Relaxed structures from a DFT study of B at the Σ3 (112)[1-10] symmetric tilt grain boundary in bcc Mo

They can include metastable forms and reference structures, such as a clean host or a free molecule. Learned potentials proposed many of the starting structures, and made any amorphous part.

A periodic cell (1 B and 120 Mo atoms), relaxed in r2SCAN with the first 18 atoms held:
121
Lattice="8.9117 0 0 4.4559 8.186 0 0 0 25.8702" pbc="T T T"
Mo 2.228 0.467 0
Mo 6.684 0.467 0
Mo 2.228 3.196 0
Mo 6.684 3.196 0
Mo 6.684 5.924 0
Mo 11.14 5.924 0
Mo 4.456 2.271 1.358
Mo 8.912 2.271 1.358
Mo 4.456 5 1.358
Mo 8.912 5 1.358
Mo 4.456 7.728 1.358
Mo 8.912 7.728 1.358
Mo 4.456 2.271 24.513
Mo 8.912 2.271 24.513
Mo 4.456 5 24.513
Mo 8.912 5 24.513
Mo 4.456 7.728 24.513
Mo 8.912 7.728 24.513
Mo 2.227 1.37 2.605
Mo 6.682 1.371 2.604
Mo 6.682 4.099 2.604
Mo 11.138 4.099 2.605
Mo 6.682 6.828 2.604
Mo 11.138 6.828 2.604
Mo 4.452 0.446 3.886
Mo 8.908 0.446 3.889
Mo 4.453 3.174 3.889
Mo 8.908 3.175 3.886
Mo 4.452 5.902 3.888
Mo 8.908 5.901 3.889
Mo 2.223 2.267 5.165
Mo 6.678 2.266 5.165
Mo 6.679 4.997 5.164
Mo 11.135 4.996 5.164
Mo 6.68 7.725 5.164
Mo 11.134 7.725 5.164
Mo 8.907 1.36 6.443
Mo 8.906 4.088 6.449
Mo 4.451 6.817 6.449
Mo 8.907 6.823 6.447
Mo 4.451 1.362 6.454
Mo 4.451 4.088 6.453
Mo 2.225 0.451 7.737
Mo 6.677 0.45 7.737
Mo 2.224 3.182 7.737
Mo 6.678 3.183 7.736
Mo 6.682 5.908 7.735
Mo 11.132 5.907 7.736
Mo 4.449 2.274 9.028
Mo 8.906 2.268 9.005
Mo 4.45 5 9.02
Mo 8.905 5.022 8.991
Mo 4.45 7.711 8.983
Mo 8.906 7.742 9.018
Mo 2.221 1.355 10.299
Mo 6.676 1.355 10.298
Mo 2.234 4.09 10.3
Mo 6.663 4.09 10.299
Mo 6.678 6.805 10.31
Mo 11.13 6.804 10.31
Mo 8.902 3.338 11.447
Mo 8.902 0.393 11.472
Mo 4.447 0.464 11.574
Mo 4.448 3.182 11.58
Mo 4.447 5.881 11.575
Mo 8.902 5.971 11.562
B 8.901 1.873 12.937
Mo 2.193 2.194 12.938
Mo 6.699 2.192 12.939
Mo 6.688 4.977 12.939
Mo 11.117 4.975 12.939
Mo 6.681 7.666 12.939
Mo 11.121 7.665 12.939
Mo 4.446 0.454 14.298
Mo 4.447 3.171 14.292
Mo 4.446 5.871 14.297
Mo 8.902 5.962 14.31
Mo 8.903 0.384 14.397
Mo 8.903 3.331 14.431
Mo 2.22 1.35 15.574
Mo 6.675 1.35 15.575
Mo 2.234 4.085 15.575
Mo 6.661 4.085 15.575
Mo 6.677 6.799 15.564
Mo 11.13 6.8 15.564
Mo 4.449 2.268 16.845
Mo 8.905 2.261 16.869
Mo 4.449 4.994 16.853
Mo 8.905 5.017 16.883
Mo 4.449 7.706 16.889
Mo 8.905 7.737 16.855
Mo 2.224 0.445 18.136
Mo 6.676 0.445 18.136
Mo 2.224 3.177 18.136
Mo 6.677 3.178 18.136
Mo 6.681 5.902 18.137
Mo 11.132 5.902 18.137
Mo 4.451 1.358 19.418
Mo 8.907 1.357 19.43
Mo 4.45 4.085 19.419
Mo 8.907 4.084 19.424
Mo 4.451 6.814 19.424
Mo 8.907 6.819 19.425
Mo 2.223 2.264 20.708
Mo 6.678 2.264 20.707
Mo 6.679 4.995 20.708
Mo 11.136 4.995 20.709
Mo 6.68 7.723 20.708
Mo 11.135 7.723 20.709
Mo 4.452 0.443 21.985
Mo 8.908 0.444 21.983
Mo 4.453 3.171 21.982
Mo 8.908 3.173 21.986
Mo 4.452 5.899 21.983
Mo 8.909 5.899 21.983
Mo 2.227 1.368 23.267
Mo 6.682 1.369 23.267
Mo 6.682 4.097 23.267
Mo 11.139 4.097 23.268
Mo 6.683 6.826 23.267
Mo 11.138 6.826 23.267

A periodic cell (1 B and 120 Mo atoms), relaxed in r2SCAN with the first 18 atoms held:
121
Lattice="8.9117 0 0 4.4559 8.186 0 0 0 25.8702" pbc="T T T"
Mo 2.228 0.467 0
Mo 6.684 0.467 0
Mo 2.228 3.196 0
Mo 6.684 3.196 0
Mo 6.684 5.924 0
Mo 11.14 5.924 0
Mo 4.456 2.271 1.358
Mo 8.912 2.271 1.358
Mo 4.456 5 1.358
Mo 8.912 5 1.358
Mo 4.456 7.728 1.358
Mo 8.912 7.728 1.358
Mo 4.456 2.271 24.513
Mo 8.912 2.271 24.513
Mo 4.456 5 24.513
Mo 8.912 5 24.513
Mo 4.456 7.728 24.513
Mo 8.912 7.728 24.513
Mo 2.227 1.392 2.604
Mo 6.683 1.392 2.607
Mo 6.683 4.121 2.607
Mo 11.139 4.121 2.604
Mo 6.683 6.851 2.604
Mo 11.139 6.851 2.604
Mo 4.454 0.482 3.891
Mo 8.908 0.482 3.891
Mo 4.454 3.213 3.89
Mo 8.909 3.213 3.89
Mo 4.453 5.941 3.893
Mo 8.909 5.94 3.892
Mo 2.224 2.324 5.16
Mo 6.68 2.322 5.171
Mo 6.68 5.052 5.169
Mo 11.136 5.059 5.16
Mo 6.68 7.773 5.164
Mo 11.136 7.78 5.175
Mo 4.456 1.435 6.449
Mo 8.904 1.435 6.449
Mo 4.456 4.168 6.455
Mo 8.904 4.168 6.454
Mo 4.449 6.886 6.457
Mo 8.912 6.886 6.457
Mo 2.225 0.52 7.697
Mo 2.225 3.311 7.695
Mo 6.681 3.273 7.75
Mo 6.681 0.533 7.756
Mo 6.681 5.988 7.751
Mo 11.136 6.011 7.755
Mo 4.494 2.396 9.006
Mo 8.865 2.397 9.006
Mo 4.459 5.122 9.045
Mo 8.901 5.122 9.044
Mo 4.456 7.84 9.032
Mo 8.903 7.84 9.033
Mo 2.221 1.668 10.042
Mo 6.678 1.443 10.331
Mo 6.678 4.168 10.349
Mo 11.134 4.254 10.322
Mo 6.678 6.913 10.345
Mo 11.134 6.924 10.351
Mo 4.417 0.574 11.59
Mo 8.936 0.576 11.59
Mo 4.442 3.303 11.562
Mo 8.911 3.304 11.563
Mo 4.451 6.026 11.62
Mo 8.901 6.025 11.62
B 2.221 0.47 11.671
Mo 2.219 2.242 12.958
Mo 6.675 2.182 12.963
Mo 6.676 4.851 12.991
Mo 11.131 4.973 12.976
Mo 11.131 7.67 12.997
Mo 6.675 7.449 13.271
Mo 4.453 0.31 14.32
Mo 8.897 0.31 14.32
Mo 4.438 3.043 14.288
Mo 8.914 3.044 14.288
Mo 4.426 5.748 14.338
Mo 8.925 5.748 14.339
Mo 2.22 1.236 15.597
Mo 6.676 1.248 15.577
Mo 2.221 3.956 15.586
Mo 6.677 3.953 15.583
Mo 11.132 6.702 15.584
Mo 6.677 6.667 15.667
Mo 4.448 2.164 16.857
Mo 8.907 2.165 16.857
Mo 4.442 4.884 16.867
Mo 8.915 4.885 16.868
Mo 4.443 7.624 16.872
Mo 8.912 7.624 16.872
Mo 6.679 0.366 18.144
Mo 2.223 3.091 18.144
Mo 6.679 3.091 18.144
Mo 11.134 5.819 18.143
Mo 2.223 0.368 18.154
Mo 6.678 5.814 18.159
Mo 4.451 1.288 19.424
Mo 8.907 1.288 19.424
Mo 4.451 4.013 19.425
Mo 8.908 4.014 19.424
Mo 4.45 6.745 19.428
Mo 8.91 6.745 19.428
Mo 2.224 2.215 20.717
Mo 6.68 2.214 20.713
Mo 6.68 4.942 20.718
Mo 11.136 4.943 20.714
Mo 6.679 7.672 20.718
Mo 11.136 7.672 20.714
Mo 4.453 0.407 21.988
Mo 8.907 0.407 21.988
Mo 4.453 3.135 21.986
Mo 8.909 3.136 21.987
Mo 4.452 5.864 21.988
Mo 8.909 5.863 21.988
Mo 6.683 1.349 23.269
Mo 2.227 1.35 23.268
Mo 2.227 4.078 23.27
Mo 6.682 4.077 23.271
Mo 6.683 6.807 23.27
Mo 11.138 6.807 23.269

A periodic cell (1 B and 120 Mo atoms), relaxed in r2SCAN with the first 18 atoms held:
121
Lattice="8.9117 0 0 4.4559 8.186 0 0 0 25.8702" pbc="T T T"
Mo 2.228 0.467 0
Mo 6.684 0.467 0
Mo 2.228 3.196 0
Mo 6.684 3.196 0
Mo 6.684 5.924 0
Mo 11.14 5.924 0
Mo 4.456 2.271 1.358
Mo 8.912 2.271 1.358
Mo 4.456 5 1.358
Mo 8.912 5 1.358
Mo 4.456 7.728 1.358
Mo 8.912 7.728 1.358
Mo 4.456 2.271 24.513
Mo 8.912 2.271 24.513
Mo 4.456 5 24.513
Mo 8.912 5 24.513
Mo 4.456 7.728 24.513
Mo 8.912 7.728 24.513
Mo 2.22 1.366 2.607
Mo 6.675 1.367 2.605
Mo 6.675 4.096 2.605
Mo 11.131 4.095 2.607
Mo 6.676 6.824 2.605
Mo 11.13 6.823 2.607
Mo 4.437 0.438 3.89
Mo 8.895 0.44 3.888
Mo 4.438 3.166 3.888
Mo 8.894 3.167 3.886
Mo 4.438 5.894 3.889
Mo 8.896 5.894 3.891
Mo 2.202 2.257 5.169
Mo 6.657 2.256 5.163
Mo 6.66 4.986 5.165
Mo 11.113 4.981 5.171
Mo 6.659 7.715 5.165
Mo 11.113 7.714 5.162
Mo 8.881 1.35 6.446
Mo 4.428 6.804 6.441
Mo 4.419 1.351 6.455
Mo 4.422 4.074 6.451
Mo 8.879 4.073 6.455
Mo 8.877 6.808 6.455
Mo 6.638 0.434 7.726
Mo 6.647 3.169 7.732
Mo 6.653 5.894 7.736
Mo 11.092 5.887 7.738
Mo 2.19 0.444 7.754
Mo 2.189 3.157 7.765
Mo 8.869 2.249 9.02
Mo 4.411 2.261 9.023
Mo 4.416 4.986 9.009
Mo 8.864 4.992 9.014
Mo 4.411 7.685 8.952
Mo 8.848 7.735 9.028
Mo 6.614 1.351 10.274
Mo 6.66 4.085 10.288
Mo 11.115 4.073 10.322
Mo 6.637 6.805 10.312
Mo 11.048 6.762 10.279
Mo 2.145 1.352 10.408
Mo 8.672 0.245 11.402
Mo 4.502 3.196 11.55
Mo 8.899 3.234 11.523
Mo 4.428 0.452 11.582
Mo 4.431 5.853 11.575
Mo 8.874 5.938 11.575
B 9.725 1.516 12.601
Mo 6.737 2.235 12.922
Mo 6.715 4.995 12.929
Mo 11.151 5.043 12.944
Mo 11.089 7.71 12.949
Mo 6.634 7.778 12.934
Mo 2.573 2.41 13.108
Mo 4.478 0.467 14.322
Mo 8.982 3.181 14.275
Mo 4.588 3.259 14.333
Mo 4.479 5.944 14.305
Mo 8.92 5.935 14.301
Mo 8.909 0.443 14.354
Mo 6.709 6.831 15.55
Mo 2.283 1.376 15.604
Mo 6.719 1.37 15.562
Mo 2.263 4.12 15.588
Mo 6.729 4.101 15.56
Mo 11.159 6.822 15.57
Mo 8.946 2.292 16.846
Mo 8.939 5.014 16.84
Mo 4.498 2.295 16.863
Mo 4.489 5.028 16.859
Mo 4.482 7.741 16.872
Mo 8.942 7.743 16.853
Mo 2.253 0.463 18.129
Mo 6.708 0.465 18.131
Mo 2.253 3.198 18.135
Mo 6.713 3.193 18.128
Mo 6.714 5.922 18.126
Mo 11.163 5.925 18.136
Mo 4.476 1.37 19.42
Mo 8.932 1.373 19.419
Mo 4.478 4.101 19.419
Mo 8.932 4.1 19.415
Mo 4.48 6.83 19.419
Mo 8.932 6.826 19.413
Mo 2.242 2.276 20.704
Mo 6.699 2.276 20.705
Mo 6.699 5.005 20.704
Mo 11.154 5.006 20.706
Mo 6.699 7.734 20.705
Mo 11.153 7.734 20.707
Mo 4.466 0.449 21.98
Mo 8.922 0.45 21.981
Mo 4.466 3.179 21.981
Mo 8.921 3.179 21.981
Mo 4.466 5.908 21.981
Mo 8.921 5.906 21.981
Mo 2.233 1.374 23.266
Mo 6.689 1.373 23.266
Mo 2.234 4.101 23.265
Mo 6.689 4.102 23.265
Mo 6.69 6.83 23.265
Mo 11.146 6.83 23.266

A periodic cell (1 B and 120 Mo atoms), relaxed in r2SCAN with the first 18 atoms held:
121
Lattice="8.9117 0 0 4.4559 8.186 0 0 0 25.8702" pbc="T T T"
Mo 2.228 0.467 0
Mo 6.684 0.467 0
Mo 2.228 3.196 0
Mo 6.684 3.196 0
Mo 6.684 5.924 0
Mo 11.14 5.924 0
Mo 4.456 2.271 1.358
Mo 8.912 2.271 1.358
Mo 4.456 5 1.358
Mo 8.912 5 1.358
Mo 4.456 7.728 1.358
Mo 8.912 7.728 1.358
Mo 4.456 2.271 24.513
Mo 8.912 2.271 24.513
Mo 4.456 5 24.513
Mo 8.912 5 24.513
Mo 4.456 7.728 24.513
Mo 8.912 7.728 24.513
Mo 2.231 1.377 2.606
Mo 6.689 1.375 2.607
Mo 6.689 4.104 2.606
Mo 11.142 4.102 2.607
Mo 6.687 6.835 2.606
Mo 11.144 6.832 2.607
Mo 4.464 0.455 3.889
Mo 8.918 0.455 3.894
Mo 4.461 3.184 3.891
Mo 8.919 3.18 3.892
Mo 4.463 5.911 3.89
Mo 8.919 5.91 3.89
Mo 2.237 2.275 5.173
Mo 6.693 2.282 5.168
Mo 6.693 5.009 5.161
Mo 11.151 5.008 5.174
Mo 6.691 7.742 5.167
Mo 11.153 7.739 5.171
Mo 8.933 6.836 6.444
Mo 4.468 1.386 6.451
Mo 8.926 1.377 6.471
Mo 4.462 4.107 6.454
Mo 8.935 4.098 6.455
Mo 4.469 6.839 6.456
Mo 2.245 0.471 7.748
Mo 6.695 0.487 7.742
Mo 6.7 3.207 7.739
Mo 6.704 5.91 7.693
Mo 2.25 3.195 7.757
Mo 11.173 5.943 7.75
Mo 4.45 2.313 9.024
Mo 4.474 5.037 9.029
Mo 8.984 5.024 8.992
Mo 8.959 7.78 8.994
Mo 8.911 2.321 9.058
Mo 4.474 7.776 9.068
Mo 6.904 6.68 10.184
Mo 2.206 1.383 10.34
Mo 6.623 1.426 10.298
Mo 6.664 4.094 10.319
Mo 11.165 4.145 10.319
Mo 11.163 6.887 10.346
B 5.475 7.835 11.047
Mo 4.429 0.502 11.58
Mo 4.407 3.231 11.588
Mo 8.904 3.402 11.569
Mo 4.458 5.983 11.58
Mo 8.954 5.99 11.577
Mo 8.614 0.906 11.879
Mo 6.631 7.72 12.925
Mo 2.207 2.275 12.976
Mo 6.566 2.271 13.013
Mo 6.658 4.986 12.954
Mo 11.111 4.999 12.973
Mo 11.049 7.69 12.993
Mo 4.398 0.423 14.309
Mo 8.868 3.123 14.284
Mo 4.417 3.17 14.307
Mo 4.424 5.874 14.3
Mo 8.863 5.877 14.303
Mo 8.863 0.401 14.388
Mo 2.201 1.33 15.573
Mo 6.634 1.334 15.584
Mo 6.65 4.065 15.571
Mo 11.097 4.059 15.568
Mo 6.65 6.782 15.562
Mo 11.094 6.78 15.582
Mo 8.878 4.976 16.845
Mo 4.421 2.256 16.854
Mo 8.879 2.253 16.854
Mo 4.425 4.982 16.855
Mo 4.426 7.7 16.863
Mo 8.878 7.708 16.851
Mo 2.203 0.436 18.13
Mo 6.657 0.435 18.136
Mo 2.2 3.164 18.129
Mo 6.657 3.164 18.131
Mo 6.658 5.892 18.133
Mo 11.11 5.89 18.133
Mo 4.434 1.346 19.417
Mo 8.891 1.348 19.417
Mo 4.434 4.075 19.417
Mo 8.889 4.076 19.416
Mo 4.433 6.804 19.418
Mo 8.89 6.801 19.413
Mo 2.21 2.258 20.705
Mo 6.666 2.258 20.706
Mo 6.666 4.987 20.706
Mo 11.123 4.986 20.706
Mo 6.667 7.716 20.706
Mo 11.123 7.716 20.706
Mo 4.444 0.437 21.981
Mo 8.9 0.437 21.982
Mo 4.444 3.166 21.981
Mo 8.899 3.166 21.981
Mo 4.443 5.894 21.982
Mo 8.899 5.895 21.981
Mo 2.222 1.367 23.266
Mo 6.678 1.367 23.266
Mo 6.678 4.096 23.265
Mo 11.133 4.095 23.265
Mo 6.677 6.824 23.265
Mo 11.134 6.824 23.265

A periodic cell (1 B and 120 Mo atoms), relaxed in r2SCAN with the first 18 atoms held:
121
Lattice="8.9117 0 0 4.4559 8.186 0 0 0 25.8702" pbc="T T T"
Mo 2.228 0.467 0
Mo 6.684 0.467 0
Mo 2.228 3.196 0
Mo 6.684 3.196 0
Mo 6.684 5.924 0
Mo 11.14 5.924 0
Mo 4.456 2.271 1.358
Mo 8.912 2.271 1.358
Mo 4.456 5 1.358
Mo 8.912 5 1.358
Mo 4.456 7.728 1.358
Mo 8.912 7.728 1.358
Mo 4.456 2.271 24.513
Mo 8.912 2.271 24.513
Mo 4.456 5 24.513
Mo 8.912 5 24.513
Mo 4.456 7.728 24.513
Mo 8.912 7.728 24.513
Mo 2.228 1.372 2.604
Mo 6.682 1.373 2.603
Mo 6.682 4.103 2.602
Mo 11.139 4.103 2.602
Mo 6.683 6.831 2.606
Mo 11.138 6.831 2.606
Mo 8.909 0.443 3.882
Mo 4.453 0.452 3.893
Mo 4.453 3.179 3.886
Mo 8.909 3.181 3.88
Mo 4.452 5.909 3.885
Mo 8.909 5.916 3.877
Mo 2.226 2.277 5.157
Mo 6.677 2.277 5.157
Mo 6.675 5.011 5.163
Mo 11.141 5.011 5.163
Mo 6.682 7.727 5.168
Mo 11.134 7.726 5.168
Mo 8.908 1.352 6.404
Mo 8.908 4.147 6.404
Mo 4.452 1.361 6.456
Mo 4.453 4.102 6.454
Mo 4.453 6.823 6.463
Mo 8.909 6.839 6.461
Mo 2.222 0.462 7.75
Mo 6.683 0.463 7.75
Mo 2.26 3.204 7.715
Mo 6.644 3.204 7.716
Mo 6.673 5.93 7.757
Mo 11.143 5.93 7.757
Mo 8.908 2.463 8.75
Mo 4.451 2.266 9.02
Mo 4.451 4.984 9.039
Mo 8.906 5.068 9.029
Mo 8.906 7.751 9.047
Mo 4.451 7.738 9.06
Mo 2.181 1.322 10.345
Mo 6.718 1.323 10.345
Mo 2.211 4.055 10.309
Mo 6.688 4.056 10.308
B 8.905 1.312 10.406
Mo 6.672 6.776 10.356
Mo 11.139 6.776 10.355
Mo 4.448 0.437 11.583
Mo 4.449 3.096 11.559
Mo 8.904 3.165 11.559
Mo 4.449 5.759 11.598
Mo 8.904 5.892 11.575
Mo 8.905 0.095 12.007
Mo 2.22 2.217 12.977
Mo 6.673 2.217 12.976
Mo 6.694 4.913 12.955
Mo 11.111 4.915 12.955
Mo 6.763 7.642 13.001
Mo 11.044 7.641 12.998
Mo 4.447 0.422 14.329
Mo 8.904 3.142 14.324
Mo 4.447 3.165 14.286
Mo 8.904 5.844 14.325
Mo 4.448 5.918 14.298
Mo 8.905 0.446 14.483
Mo 2.249 1.337 15.597
Mo 6.649 1.337 15.595
Mo 2.229 4.059 15.572
Mo 6.67 4.058 15.572
Mo 6.681 6.78 15.586
Mo 11.129 6.781 15.585
Mo 4.451 4.984 16.846
Mo 4.45 2.262 16.858
Mo 8.907 2.272 16.886
Mo 8.907 4.978 16.859
Mo 4.45 7.705 16.895
Mo 8.907 7.703 16.866
Mo 2.228 0.437 18.147
Mo 6.676 0.438 18.147
Mo 2.227 3.167 18.141
Mo 6.677 3.167 18.141
Mo 6.681 5.89 18.142
Mo 11.134 5.89 18.142
Mo 4.452 1.347 19.425
Mo 8.909 1.349 19.43
Mo 4.453 4.076 19.424
Mo 8.908 4.079 19.431
Mo 4.452 6.801 19.43
Mo 8.908 6.801 19.424
Mo 2.225 2.259 20.712
Mo 6.68 2.259 20.712
Mo 6.68 4.986 20.712
Mo 11.137 4.987 20.712
Mo 6.68 7.715 20.713
Mo 11.136 7.715 20.713
Mo 4.454 0.437 21.985
Mo 8.91 0.438 21.988
Mo 4.454 3.166 21.985
Mo 8.909 3.166 21.986
Mo 4.454 5.895 21.985
Mo 8.909 5.896 21.986
Mo 2.228 1.366 23.27
Mo 6.683 1.366 23.269
Mo 6.684 4.095 23.268
Mo 11.139 4.094 23.268
Mo 6.683 6.823 23.27
Mo 11.14 6.824 23.27

A periodic cell (1 B and 120 Mo atoms), relaxed in r2SCAN with the first 18 atoms held:
121
Lattice="8.9117 0 0 4.4559 8.186 0 0 0 25.8702" pbc="T T T"
Mo 2.228 0.467 0
Mo 6.684 0.467 0
Mo 2.228 3.196 0
Mo 6.684 3.196 0
Mo 6.684 5.924 0
Mo 11.14 5.924 0
Mo 4.456 2.271 1.358
Mo 8.912 2.271 1.358
Mo 4.456 5 1.358
Mo 8.912 5 1.358
Mo 4.456 7.728 1.358
Mo 8.912 7.728 1.358
Mo 4.456 2.271 24.513
Mo 8.912 2.271 24.513
Mo 4.456 5 24.513
Mo 8.912 5 24.513
Mo 4.456 7.728 24.513
Mo 8.912 7.728 24.513
Mo 2.229 1.369 2.603
Mo 6.684 1.368 2.602
Mo 6.684 4.097 2.603
Mo 11.141 4.097 2.602
Mo 6.684 6.826 2.602
Mo 11.14 6.825 2.602
Mo 4.456 0.44 3.885
Mo 8.912 0.439 3.885
Mo 4.456 3.169 3.885
Mo 8.912 3.169 3.885
Mo 4.456 5.897 3.884
Mo 8.912 5.897 3.884
Mo 2.227 2.26 5.16
Mo 6.684 2.26 5.16
Mo 6.683 4.988 5.159
Mo 11.139 4.989 5.16
Mo 6.684 7.717 5.159
Mo 11.139 7.717 5.16
Mo 4.456 1.351 6.444
Mo 8.914 1.35 6.444
Mo 4.456 4.079 6.444
Mo 8.913 4.079 6.444
Mo 4.457 6.808 6.445
Mo 8.912 6.808 6.445
Mo 2.23 0.442 7.73
Mo 6.685 0.439 7.732
Mo 2.23 3.17 7.73
Mo 6.686 3.167 7.73
Mo 6.685 5.902 7.726
Mo 11.142 5.898 7.732
Mo 4.456 2.259 9.004
Mo 8.913 2.26 9.004
Mo 4.455 4.992 9.005
Mo 8.914 4.992 9.004
Mo 4.457 7.719 9.007
Mo 8.912 7.719 9.008
Mo 2.228 1.334 10.29
Mo 6.684 1.326 10.294
Mo 2.227 4.059 10.292
Mo 6.683 4.064 10.264
Mo 6.684 6.794 10.28
Mo 11.139 6.79 10.295
Mo 4.447 0.429 11.545
Mo 8.918 0.428 11.544
Mo 4.462 3.16 11.527
Mo 8.903 3.16 11.527
Mo 4.449 5.895 11.535
Mo 8.916 5.895 11.535
Mo 6.682 2.175 12.83
Mo 6.68 4.973 12.834
Mo 2.225 2.2 12.901
Mo 11.136 4.94 12.9
Mo 6.681 7.672 12.9
Mo 11.137 7.652 12.911
Mo 4.395 3.072 14.215
Mo 8.967 3.072 14.216
Mo 4.448 0.359 14.264
Mo 8.914 0.359 14.263
Mo 4.455 5.829 14.253
Mo 8.907 5.829 14.253
Mo 6.681 3.79 15.166
Mo 6.682 1.218 15.521
Mo 2.227 1.298 15.539
Mo 2.226 4.03 15.521
Mo 6.682 6.746 15.544
Mo 11.138 6.728 15.538
Mo 4.457 2.233 16.792
Mo 8.908 2.232 16.791
B 6.683 4.941 16.795
Mo 4.481 4.964 16.811
Mo 8.887 4.963 16.811
Mo 4.462 7.695 16.841
Mo 8.906 7.696 16.84
Mo 6.683 0.425 18.099
Mo 2.227 0.504 18.114
Mo 2.228 3.181 18.094
Mo 6.684 3.17 18.085
Mo 11.139 5.888 18.109
Mo 6.685 6.11 18.415
Mo 4.466 1.372 19.396
Mo 8.902 1.372 19.396
Mo 4.456 4.09 19.41
Mo 8.911 4.09 19.409
Mo 4.411 6.834 19.439
Mo 8.956 6.834 19.439
Mo 2.227 2.28 20.695
Mo 6.684 2.264 20.7
Mo 11.139 4.989 20.698
Mo 11.139 7.729 20.701
Mo 6.684 4.979 20.76
Mo 6.683 7.773 20.758
Mo 4.459 0.453 21.984
Mo 8.906 0.453 21.984
Mo 4.452 3.169 21.978
Mo 8.914 3.169 21.978
Mo 4.45 5.905 21.989
Mo 8.916 5.905 21.989
Mo 2.228 1.381 23.277
Mo 6.683 1.373 23.267
Mo 6.683 4.095 23.273
Mo 11.14 4.098 23.26
Mo 6.684 6.833 23.276
Mo 11.139 6.828 23.265

A periodic cell (1 B and 119 Mo atoms), relaxed in r2SCAN with the first 18 atoms held:
120
Lattice="8.9117 0 0 4.4559 8.186 0 0 0 25.8702" pbc="T T T"
Mo 2.228 0.467 0
Mo 6.684 0.467 0
Mo 2.228 3.196 0
Mo 6.684 3.196 0
Mo 6.684 5.924 0
Mo 11.14 5.924 0
Mo 4.456 2.271 1.358
Mo 8.912 2.271 1.358
Mo 4.456 5 1.358
Mo 8.912 5 1.358
Mo 4.456 7.728 1.358
Mo 8.912 7.728 1.358
Mo 4.456 2.271 24.513
Mo 8.912 2.271 24.513
Mo 4.456 5 24.513
Mo 8.912 5 24.513
Mo 4.456 7.728 24.513
Mo 8.912 7.728 24.513
Mo 2.228 1.373 2.619
Mo 6.686 1.372 2.619
Mo 6.685 4.099 2.617
Mo 11.14 4.1 2.618
Mo 6.685 6.829 2.618
Mo 11.141 6.829 2.618
Mo 4.457 0.448 3.907
Mo 8.913 0.448 3.911
Mo 4.457 3.177 3.908
Mo 8.914 3.177 3.908
Mo 4.458 5.903 3.907
Mo 8.912 5.901 3.91
Mo 2.227 2.27 5.192
Mo 6.687 2.272 5.192
Mo 6.687 5 5.195
Mo 11.14 5.001 5.194
Mo 6.686 7.728 5.19
Mo 11.141 7.727 5.191
Mo 4.46 1.367 6.487
Mo 8.916 1.363 6.48
Mo 4.457 4.091 6.487
Mo 8.917 4.083 6.504
Mo 4.46 6.823 6.477
Mo 8.915 6.822 6.485
Mo 2.239 0.465 7.777
Mo 6.685 0.462 7.78
Mo 2.228 3.187 7.779
Mo 6.696 3.187 7.78
Mo 6.689 5.916 7.77
Mo 11.145 5.918 7.773
Mo 4.469 2.283 9.056
Mo 8.912 2.252 9.113
Mo 4.461 5.005 9.05
Mo 8.917 5.024 9.073
Mo 4.463 7.736 9.06
Mo 8.918 7.736 9.058
Mo 2.234 4.087 10.343
Mo 6.684 4.088 10.344
Mo 6.659 6.832 10.348
Mo 2.215 1.347 10.351
Mo 6.71 1.348 10.356
Mo 11.171 6.835 10.353
B 0.279 0.159 11.327
Mo 4.458 0.451 11.571
Mo 8.911 3.144 11.598
Mo 4.456 3.207 11.58
Mo 8.915 5.893 11.595
Mo 4.458 5.967 11.584
Mo 2.245 2.279 12.918
Mo 6.654 2.278 12.912
Mo 6.675 4.999 12.938
Mo 11.144 4.995 12.938
Mo 6.635 7.739 12.895
Mo 11.178 7.731 12.912
Mo 8.91 0.468 14.072
Mo 4.459 0.46 14.269
Mo 4.452 3.181 14.287
Mo 8.91 3.214 14.275
Mo 4.457 5.897 14.298
Mo 8.909 5.958 14.277
Mo 2.214 1.363 15.519
Mo 6.698 1.367 15.521
Mo 6.687 4.097 15.537
Mo 11.135 4.098 15.538
Mo 6.672 6.834 15.516
Mo 11.153 6.836 15.513
Mo 4.456 2.283 16.808
Mo 8.912 2.271 16.778
Mo 4.457 5.014 16.825
Mo 8.913 5.028 16.814
Mo 4.455 7.745 16.782
Mo 8.914 7.752 16.811
Mo 2.228 0.466 18.087
Mo 6.687 0.466 18.087
Mo 2.223 3.193 18.096
Mo 6.69 3.193 18.096
Mo 6.683 5.926 18.096
Mo 11.143 5.926 18.096
Mo 4.457 1.371 19.387
Mo 8.913 1.365 19.383
Mo 4.456 4.096 19.387
Mo 8.912 4.093 19.379
Mo 4.458 6.831 19.387
Mo 8.913 6.83 19.39
Mo 2.226 2.274 20.68
Mo 6.685 2.275 20.68
Mo 6.684 5.006 20.681
Mo 11.14 5.006 20.681
Mo 6.683 7.732 20.68
Mo 11.14 7.732 20.681
Mo 4.455 0.451 21.964
Mo 8.912 0.451 21.962
Mo 4.456 3.179 21.965
Mo 8.912 3.178 21.962
Mo 4.456 5.906 21.963
Mo 8.911 5.905 21.963
Mo 2.228 1.373 23.252
Mo 6.685 1.373 23.252
Mo 6.684 4.101 23.253
Mo 11.14 4.101 23.253
Mo 6.684 6.831 23.253
Mo 11.14 6.831 23.253
